Relaxed crystal structures

HgCdTe2 (R32), relaxed in r2SCAN+rVV10:
{"group": "R32", "cell": {"a": 11.383, "c": 13.953}, "sites": [["Cd", "9d", 0.7494, 0, 0], ["Te", "9d", 0.2491, 0, 0], ["Hg", "9e", 0.2506, 0, 0.5], ["Te", "9e", 0.7496, 0, 0.5]]}

CsTlCd3Te4 (Ima2), relaxed in r2SCAN+rVV10:
{"group": "Ima2", "cell": {"a": 15.286, "b": 6.587, "c": 12.868}, "sites": [["Cs", "4b", 0.25, 0.2299, 0.123], ["Tl", "4b", 0.25, 0.7538, 0.8544], ["Cd", "4a", 0, 0, 0.5052], ["Cd", "4a", 0, 0, 0.2339], ["Cd", "4a", 0, 0, 0.7773], ["Te", "8c", 0.3861, 0.2275, 0.3763], ["Te", "8c", 0.3855, 0.7698, 0.6351]]}

TlCd2AuTe3 (P63/mmc), relaxed in r2SCAN+rVV10:
{"group": "P6_3/mmc", "cell": {"a": 4.613, "c": 24.465}, "sites": [["Tl", "2a", 0, 0, 0], ["Cd", "4f", "1/3", "2/3", 0.1328], ["Au", "2d", "1/3", "2/3", 0.75], ["Te", "4f", "1/3", "2/3", 0.5896], ["Te", "2c", "1/3", "2/3", 0.25]]}

TlCd2AuTe3 (Cmcm), relaxed in r2SCAN+rVV10:
{"group": "Cmcm", "cell": {"a": 4.7, "b": 7.864, "c": 23.598}, "sites": [["Tl", "4a", 0, 0, 0], ["Cd", "8f", 0, 0.3284, 0.1388], ["Au", "4c", 0, 0.498, 0.25], ["Te", "8f", 0, 0.6651, 0.0925], ["Te", "4c", 0, 0.1554, 0.25]]}

Tl2Cd3Te4 (C2/c), relaxed in r2SCAN+rVV10:
{"group": "I2/a", "cell": {"a": 15.186, "b": 11.389, "c": 7.203, "beta": 101.72}, "sites": [["Tl", "8f", -0.0031, 0.1204, 0.2312], ["Cd", "4e", 0.25, 0.0006, 0.5], ["Cd", "4e", 0.25, 0.215, 0], ["Cd", "4e", 0.25, 0.7923, 0], ["Te", "8f", 0.1312, 0.3701, 0.1807], ["Te", "8f", 0.1315, 0.6332, 0.7224]]}

Tl2Cd3PoTe3 (P-3m1), relaxed in r2SCAN+rVV10:
{"group": "P-3m1", "cell": {"a": 9.44, "c": 8.077}, "sites": [["Tl", "1a", 0, 0, 0], ["Tl", "3e", 0.5, 0, 0], ["Cd", "6i", 0.164, 0.328, 0.632], ["Te", "6i", 0.1718, 0.3436, 0.2707], ["Po", "2d", "2/3", "1/3", 0.2491]]}

Tl2Cd3PoTe3 (P21/m), relaxed in r2SCAN+rVV10:
{"group": "P2_1/m", "cell": {"a": 8.167, "b": 9.405, "c": 8.117, "beta": 90.51}, "sites": [["Tl", "2a", 0, 0, 0], ["Tl", "2e", 0.5187, 0.25, 1.0018], ["Cd", "2e", 0.8259, 0.25, 0.6346], ["Cd", "4f", 0.3339, 1.0041, 0.6286], ["Te", "4f", 0.6704, 0.9906, 0.7299], ["Te", "2e", 0.1592, 0.75, 0.7227], ["Po", "2e", 0.1644, 0.25, 0.7599]]}
